Relaxed surfaces of La2W2O9 (P-1)

Miller indices refer to the conventional cell with roughly a = 7.0 Å, b = 7.2 Å, c = 7.3 Å, alpha = 70.3°, beta = 83.6°, gamma = 85.3°. A slab's termination, or an adsorbate's site, needn't be the most stable one. Unless it was free, the lattice is the bulk crystal's, which may come from another functional.

A (001) slab with OH added as an adsorbate (1 H, 8 La, 37 O and 8 W atoms, net moment 1 μB), relaxed in r2SCAN with the first 26 atoms held:
54
Lattice="7.048 0 0 0.638 7.2636 0 0 0 29.222" pbc="T T F"
O 6.438 3.39 6.505
O 5.155 0.838 7.116
O 1.825 4.523 7.534
W 6.13 2.301 7.796
O 0.581 1.206 7.908
O 4.582 5.731 7.927
O 4.019 2.996 7.976
La 7.086 6.114 8.246
La 2.987 0.818 8.271
W 3.29 4.624 8.537
O 6.296 3.441 9.249
O 2.404 6.204 9.339
O 5.257 0.755 9.585
O 3.457 4.066 10.316
O 2.417 1.393 10.497
O 6.984 5.996 10.625
W 5.402 0.305 11.352
O 1.127 3.64 11.575
La 5.774 4.079 11.625
O 4.584 1.923 11.815
W 2.583 2.633 11.828
La 2.214 6.046 11.798
O 4.745 6.457 11.951
O 6.894 0.656 12.311
O 3.469 4.026 12.808
O 2.219 1.675 13.28
O 7.37 5.507 13.489
O 6.113 3.14 13.887
O 2.697 6.481 14.483
O 4.815 0.681 14.806
La 0.319 1.085 14.902
W 6.965 4.545 14.933
La 3.791 3.036 15.023
O 4.972 5.208 14.968
O 1.359 3.494 15.224
W 4.173 6.856 15.478
O 2.56 1.143 16.137
O 7.145 5.735 16.285
O 5.991 3.081 16.36
O 4.409 6.45 17.242
O 7.108 0.965 17.356
O 3.39 3.6 17.516
W 6.253 2.508 18.091
O 2.052 5.753 18.48
La 2.383 0.988 18.633
La 6.693 6.377 18.632
O 5.378 4.166 18.686
O 4.993 1.451 18.861
O 0.696 2.966 18.917
W 3.529 4.88 19.073
O 4.359 6.327 19.814
O 0.549 0.34 20.079
O 3.043 3.823 20.335
H 0.259 0.946 20.768

A (001) slab (8 La, 36 O and 8 W atoms), relaxed in r2SCAN with the first 26 atoms held:
52
Lattice="7.048 0 0 0.638 7.2636 0 0 0 29.222" pbc="T T F"
O 6.438 3.39 6.505
O 5.155 0.838 7.116
O 1.825 4.523 7.534
W 6.13 2.301 7.796
O 0.581 1.206 7.908
O 4.582 5.731 7.927
O 4.019 2.996 7.976
La 7.086 6.114 8.246
La 2.987 0.818 8.271
W 3.29 4.624 8.537
O 6.296 3.441 9.249
O 2.404 6.204 9.339
O 5.257 0.755 9.585
O 3.457 4.066 10.316
O 2.417 1.393 10.497
O 6.984 5.996 10.625
W 5.402 0.305 11.352
O 1.127 3.64 11.575
La 5.774 4.079 11.625
O 4.584 1.923 11.815
W 2.583 2.633 11.828
La 2.214 6.046 11.798
O 4.745 6.457 11.951
O 6.894 0.656 12.311
O 3.469 4.026 12.808
O 2.219 1.675 13.28
O 7.344 5.478 13.444
O 6.093 3.126 13.914
O 2.67 6.497 14.413
O 4.818 0.693 14.774
La 0.301 1.109 14.925
W 6.978 4.52 14.895
O 4.978 5.228 14.912
La 3.788 3.073 15.097
O 1.387 3.511 15.147
W 4.16 6.848 15.374
O 2.58 1.156 16.099
O 7.148 5.758 16.228
O 6.106 3.081 16.407
O 4.302 6.397 17.142
O 0.113 0.946 17.386
O 3.266 3.71 17.473
W 6.274 2.525 18.187
La 2.478 1.042 18.479
La 6.576 6.331 18.453
O 5.546 4.153 18.745
O 4.982 1.418 18.799
O 1.933 5.942 18.821
W 3.432 4.849 18.927
O 0.69 2.627 19.191
O 4.41 6.31 19.61
O 3.126 3.755 20.216

A (001) slab (8 La, 36 O and 8 W atoms), relaxed in HSE06+D4 with the first 26 atoms held:
52
Lattice="7.048 0 0 0.638 7.2636 0 0 0 29.222" pbc="T T F"
O 6.438 3.39 6.505
O 5.155 0.838 7.116
O 1.825 4.523 7.534
W 6.13 2.301 7.796
O 0.581 1.206 7.908
O 4.582 5.731 7.927
O 4.019 2.996 7.976
La 7.086 6.114 8.246
La 2.987 0.818 8.271
W 3.29 4.624 8.537
O 6.296 3.441 9.249
O 2.404 6.204 9.339
O 5.257 0.755 9.585
O 3.457 4.066 10.316
O 2.417 1.393 10.497
O 6.984 5.996 10.625
W 5.402 0.305 11.352
O 1.127 3.64 11.575
La 5.774 4.079 11.625
O 4.584 1.923 11.815
W 2.583 2.633 11.828
La 2.214 6.046 11.798
O 4.745 6.457 11.951
O 6.894 0.656 12.311
O 3.469 4.026 12.808
O 2.219 1.675 13.28
O 7.344 5.467 13.419
O 6.091 3.137 13.883
O 2.679 6.511 14.367
O 4.82 0.706 14.724
La 0.311 1.133 14.884
W 6.98 4.514 14.863
O 4.978 5.238 14.871
La 3.792 3.078 15.064
O 1.386 3.518 15.106
W 4.174 6.858 15.306
O 2.585 1.16 16.042
O 7.145 5.74 16.19
O 6.115 3.077 16.354
O 4.333 6.434 17.067
O 0.104 0.939 17.31
O 3.281 3.746 17.406
W 6.272 2.519 18.127
La 2.457 0.989 18.387
La 6.57 6.338 18.372
O 4.977 1.419 18.707
O 5.568 4.145 18.681
O 1.939 5.948 18.74
W 3.428 4.851 18.866
O 0.684 2.58 19.122
O 4.41 6.302 19.524
O 3.117 3.779 20.155

A (001) slab with OH added as an adsorbate (1 H, 8 La, 37 O and 8 W atoms, net moment 1 μB), relaxed in HSE06+D4 with the first 26 atoms held:
54
Lattice="7.048 0 0 0.638 7.2636 0 0 0 29.222" pbc="T T F"
O 6.438 3.39 6.505
O 5.155 0.838 7.116
O 1.825 4.523 7.534
W 6.13 2.301 7.796
O 0.581 1.206 7.908
O 4.582 5.731 7.927
O 4.019 2.996 7.976
La 7.086 6.114 8.246
La 2.987 0.818 8.271
W 3.29 4.624 8.537
O 6.296 3.441 9.249
O 2.404 6.204 9.339
O 5.257 0.755 9.585
O 3.457 4.066 10.316
O 2.417 1.393 10.497
O 6.984 5.996 10.625
W 5.402 0.305 11.352
O 1.127 3.64 11.575
La 5.774 4.079 11.625
O 4.584 1.923 11.815
W 2.583 2.633 11.828
La 2.214 6.046 11.798
O 4.745 6.457 11.951
O 6.894 0.656 12.311
O 3.469 4.026 12.808
O 2.219 1.675 13.28
O 7.364 5.493 13.464
O 6.105 3.148 13.856
O 2.703 6.497 14.429
O 4.814 0.686 14.76
La 0.329 1.117 14.864
W 6.961 4.539 14.902
O 4.966 5.213 14.931
La 3.797 3.033 14.987
O 1.352 3.5 15.179
W 4.178 6.862 15.413
O 2.562 1.142 16.081
O 7.14 5.717 16.249
O 5.992 3.081 16.307
O 4.419 6.474 17.171
O 7.097 0.972 17.288
O 3.383 3.61 17.445
W 6.252 2.515 18.038
O 2.08 5.763 18.395
La 2.363 0.949 18.546
La 6.696 6.389 18.548
O 5.381 4.178 18.609
O 5.001 1.463 18.79
O 0.69 2.941 18.86
W 3.549 4.903 19.002
O 4.369 6.35 19.728
O 0.544 0.315 20
O 3.056 3.879 20.271
H 0.26 0.911 20.696
